Relaxed structures: Ta(110) on HfO2(110) (polar orthorhombic hafnia structure)

The metal film is strained to fit the substrate, and the learned potential PET-MAD placed it. DFT then relaxed the substrate's upper half and the film's two nearest planes, with the rest of the film rigid.

The substrate's slab alone (24 Hf and 48 O atoms), relaxed in r2SCAN+rVV10:
72
Lattice="-7.2482 5.0449 0 -7.2482 -5.0449 0 0 0 29.5538" pbc="T T F"
O -6.848 -1.65 5.515
O -9.702 1.201 5.5
O -2.454 1.201 5.5
O -6.848 3.395 5.515
O -9.609 -1.231 5.671
O -2.361 -1.231 5.671
Hf -11.287 0.007 5.947
Hf -4.039 0.007 5.947
Hf -7.954 -0.073 5.973
Hf -0.706 -0.073 5.973
O -13.192 0.827 6.04
O -5.944 0.827 6.04
O -11.689 -1.812 6.797
O -4.441 -1.812 6.797
Hf -9.733 -2.536 7.228
Hf -6.286 -2.503 7.247
Hf -9.733 2.509 7.228
Hf -6.286 2.542 7.247
O -8.044 -3.778 7.596
O -8.044 1.267 7.596
O -8.005 -1.235 7.702
O -10.879 0.718 7.706
O -3.631 0.718 7.706
O -8.005 3.81 7.702
O -5.897 -3.79 9.059
O -10.331 -1.828 9.101
O -3.083 -1.828 9.101
O -5.897 1.255 9.059
O -5.811 -1.258 9.154
O -5.811 3.787 9.154
Hf -7.611 0.016 9.394
Hf -0.362 0.016 9.394
Hf -11.4 -0.022 9.566
Hf -4.152 -0.022 9.566
O -9.432 0.693 9.977
O -2.184 0.693 9.977
O -7.925 -1.83 10.413
O -7.925 3.215 10.413
Hf -5.964 -2.544 10.815
Hf -5.964 2.501 10.815
Hf -9.755 -2.505 10.987
Hf -9.755 2.54 10.987
O -11.555 1.264 11.227
O -4.307 1.264 11.227
O -7.035 -4.35 11.28
O -11.469 -1.267 11.321
O -4.221 -1.267 11.321
O -7.035 0.695 11.28
O -6.484 -1.803 12.676
O -9.361 1.29 12.678
O -2.113 1.289 12.678
O -6.484 3.242 12.676
O -9.322 -1.254 12.784
O -2.074 -1.254 12.784
Hf -11.079 0.022 13.134
Hf -3.831 0.022 13.134
Hf -7.632 -0.012 13.153
Hf -0.384 -0.012 13.153
O -12.924 0.713 13.584
O -5.676 0.713 13.584
O -11.421 -1.693 14.342
O -4.173 -1.693 14.342
Hf -9.412 -2.594 14.407
Hf -6.078 -2.514 14.434
Hf -9.412 2.451 14.407
Hf -6.078 2.53 14.434
O -7.757 -3.752 14.709
O -7.757 1.293 14.709
O -7.664 -1.319 14.882
O -10.518 0.875 14.865
O -3.27 0.875 14.865
O -7.664 3.726 14.882

The strained film alone (36 Ta atoms), relaxed in r2SCAN+rVV10:
36
Lattice="-7.2482 5.0449 0 -7.2482 -5.0449 0 0 0 29.5538" pbc="T T F"
Ta -7.264 -3.688 17.427
Ta -4.043 -2.567 17.427
Ta -9.68 -2.006 17.427
Ta -6.459 -0.885 17.427
Ta -12.096 -0.325 17.427
Ta -3.237 0.236 17.427
Ta -8.875 0.797 17.427
Ta -5.653 1.918 17.427
Ta -8.069 3.599 17.427
Ta -5.654 -3.129 19.559
Ta -8.07 -1.448 19.559
Ta -4.849 -0.326 19.559
Ta -10.486 0.234 19.559
Ta -1.627 0.795 19.559
Ta -7.265 1.355 19.559
Ta -4.043 2.476 19.559
Ta -9.681 3.037 19.559
Ta -6.459 4.158 19.559
Ta -7.263 -3.692 21.801
Ta -4.042 -2.57 21.801
Ta -9.68 -2.01 21.801
Ta -6.458 -0.889 21.801
Ta -12.096 -0.328 21.801
Ta -3.237 0.232 21.801
Ta -8.874 0.793 21.801
Ta -5.653 1.914 21.801
Ta -8.069 3.595 21.801
Ta -5.653 -3.131 24.131
Ta -8.069 -1.449 24.131
Ta -4.847 -0.328 24.131
Ta -10.485 0.232 24.131
Ta -1.626 0.793 24.131
Ta -7.263 1.353 24.131
Ta -4.042 2.474 24.131
Ta -9.68 3.035 24.131
Ta -6.458 4.156 24.131
